Relaxed structures: I4/mmm TiAl3(112) on Pbcm TlF(100)

1 cell of TiAl3(112) on 1 of TlF(100), with [11-1] along [001]; the film is strained by −0.2% and −0.8% in the plane and +0.2% along its normal. The learned potential PET-MAD placed the film on the substrate, for up to three pairs of terminations. DFT then relaxed up to 6 Å on each side of the interface, with the rest of the substrate held and the rest of the film rigid, and the same atoms of each slab alone.

The interface (18 Al, 12 F, 6 Ti and 12 Tl atoms), relaxed in r2SCAN+rVV10:
48
Lattice="5.0438 0 0 0 5.3555 0 0 0 43.2" pbc="T T F"
Tl 3.783 0.067 6.774
Tl 1.263 2.627 6.78
F 3.786 3.015 7.538
F 1.266 5.038 7.537
F 3.782 0.336 9.198
F 1.258 2.349 9.202
Tl 3.78 2.744 9.955
Tl 1.259 5.292 9.956
Tl 3.783 0.07 12.873
Tl 1.261 2.608 12.873
F 3.783 3.015 13.624
F 1.261 5.018 13.624
F 3.783 0.337 15.294
F 1.261 2.341 15.294
Tl 3.783 2.748 16.045
Tl 1.261 5.286 16.045
Tl 3.801 0.089 18.913
Tl 1.265 2.652 18.975
F 1.281 5.093 19.596
F 3.769 3.088 19.882
F 3.846 0.467 21.289
F 1.232 2.477 21.354
Tl 1.321 5.346 22.016
Tl 3.804 2.752 22.206
Al 3.83 0.234 24.872
Al 1.181 1.629 24.98
Al 1.174 4.2 25
Ti 3.661 2.907 25.054
Ti 2.256 0.235 27.202
Al 4.774 1.575 27.261
Al 2.231 2.912 27.302
Al 4.767 4.248 27.267
Al 0.813 0.231 29.558
Al 3.336 1.572 29.558
Ti 0.813 2.909 29.558
Al 3.334 4.246 29.557
Ti 4.42 0.231 31.844
Al 1.897 1.568 31.844
Al 4.42 2.909 31.844
Al 1.899 4.25 31.845
Al 3 0.232 34.094
Al 0.453 1.57 34.127
Al 0.451 4.248 34.128
Ti 2.965 2.91 34.154
Ti 1.554 0.235 36.345
Al 4.011 1.541 36.404
Al 4.01 4.285 36.407
Al 1.368 2.914 36.457

The slab of Pbcm TlF(100) alone (12 F and 12 Tl atoms), relaxed in r2SCAN+rVV10:
24
Lattice="5.0438 0 0 0 5.3555 0 0 0 28.8" pbc="T T F"
Tl 3.783 0.067 6.714
Tl 1.263 2.627 6.72
F 3.786 3.015 7.478
F 1.266 5.038 7.477
F 3.782 0.336 9.139
F 1.258 2.349 9.143
Tl 3.78 2.744 9.896
Tl 1.259 5.292 9.897
Tl 3.783 0.07 12.814
Tl 1.261 2.608 12.814
F 3.783 3.015 13.564
F 1.261 5.018 13.564
F 3.783 0.337 15.235
F 1.261 2.341 15.235
Tl 3.783 2.748 15.985
Tl 1.261 5.286 15.985
Tl 3.781 0.057 18.903
Tl 1.258 2.608 18.904
F 3.783 3.006 19.662
F 1.263 5.021 19.656
F 3.786 0.322 21.323
F 1.262 2.351 21.324
Tl 3.783 2.731 22.086
Tl 1.262 5.293 22.079

The strained slab of I4/mmm TiAl3(112) alone (18 Al and 6 Ti atoms), relaxed in r2SCAN+rVV10:
24
Lattice="5.0438 0 0 0 5.3555 0 0 0 25.6" pbc="T T F"
Al 3.818 0.277 6.965
Al 1.181 1.661 7.072
Al 1.181 4.248 7.072
Ti 3.662 2.955 7.17
Ti 2.257 0.277 9.319
Al 4.769 1.616 9.363
Al 2.225 2.955 9.401
Al 4.769 4.293 9.362
Al 0.814 0.277 11.659
Al 3.336 1.618 11.659
Ti 0.814 2.955 11.659
Al 3.335 4.291 11.658
Ti 4.42 0.277 13.946
Al 1.898 1.614 13.945
Al 4.42 2.955 13.946
Al 1.899 4.296 13.946
Al 3.001 0.277 16.195
Al 0.453 1.616 16.228
Al 0.452 4.293 16.229
Ti 2.966 2.955 16.256
Ti 1.554 0.28 18.447
Al 4.011 1.587 18.506
Al 4.01 4.331 18.508
Al 1.368 2.959 18.558
